Relaxed structures from a DFT study of gaseous TaF5(NH3); name: amminepentafluorotantalum

They can include metastable forms and fragments. An ion may have rearranged or come apart. Learned potentials proposed many of the starting structures.

The neutral form of TaF5(NH3) (5 F, 3 H, 1 N and 1 Ta atoms, singlet), relaxed in ωB97X-D3(BJ):
10
pbc="F F F"
Ta 0.773 -0.072 -0.566
F -0.138 1.302 -1.49
F 1.414 1.226 0.649
F 2.272 -0.203 -1.658
F -0.332 -1.331 -1.443
F 1.218 -1.406 0.698
N -1.087 0.102 0.796
H -0.886 -0.266 1.721
H -1.371 1.072 0.89
H -1.863 -0.424 0.404

The cation of TaF5(NH3) (5 F, 3 H, 1 N and 1 Ta atoms, charge +1, doublet), relaxed in ωB97X-D3(BJ):
10
pbc="F F F"
Ta 1.586 0.507 -0.858
F 0.639 1.911 -1.568
F 3.16 0.989 -1.673
F 1.525 -1.133 -1.681
F -0.114 -0.023 0.032
F 2.28 0.648 0.837
N -2.27 -0.726 1.229
H -2.246 -1.202 2.132
H -3.188 -0.537 0.819
H -1.372 -0.435 0.731

The anion of TaF5(NH3) (5 F, 3 H, 1 N and 1 Ta atoms, charge -1, doublet), relaxed in ωB97X-D3(BJ):
10
pbc="F F F"
Ta -0.269 -0.813 0.332
F -0.798 -2.625 0.876
F -1.973 -0.104 -0.266
F 0.165 -1.263 -1.592
F -0.662 -0.218 2.207
F 1.629 -0.871 0.731
N 0.401 1.268 -0.465
H 0.613 1.082 -1.442
H 1.232 1.588 0.014
H -0.337 1.957 -0.395

The neutral form of TaF4(NH3) (4 F, 3 H, 1 N and 1 Ta atoms, doublet), relaxed in ωB97X-D3(BJ):
9
pbc="F F F"
Ta -0.926 -0.54 -0.06
F 0.228 -2.029 -0.241
F -1.583 1.137 -0.644
F -2.415 -1.483 -0.747
F -0.608 -0.13 1.79
N 1.096 0.628 -0.04
H 1.054 1.467 -0.609
H 1.861 0.05 -0.371
H 1.293 0.9 0.92

The cation of TaF4(NH3) (4 F, 3 H, 1 N and 1 Ta atoms, charge +1, singlet), relaxed in ωB97X-D3(BJ):
9
pbc="F F F"
Ta -0.898 -0.514 -0.021
F 0.032 -1.579 -1.178
F -1.502 1.098 -0.632
F -2.488 -1.41 -0.059
F -0.55 -0.68 1.764
N 1.096 0.625 0.026
H 1.369 0.976 -0.893
H 1.872 0.047 0.351
H 1.069 1.437 0.643

The anion of TaF4(NH3) (4 F, 3 H, 1 N and 1 Ta atoms, charge -1, singlet), relaxed in ωB97X-D3(BJ):
9
pbc="F F F"
Ta -1.404 -0.887 0.465
F -2.167 -1.247 2.182
F -0.615 -0.527 -1.253
F -3.13 -0.998 -0.352
F 0.343 -0.763 1.263
N 2.031 1.105 -0.686
H 1.691 2.04 -0.486
H 1.908 0.581 0.177
H 1.342 0.694 -1.31
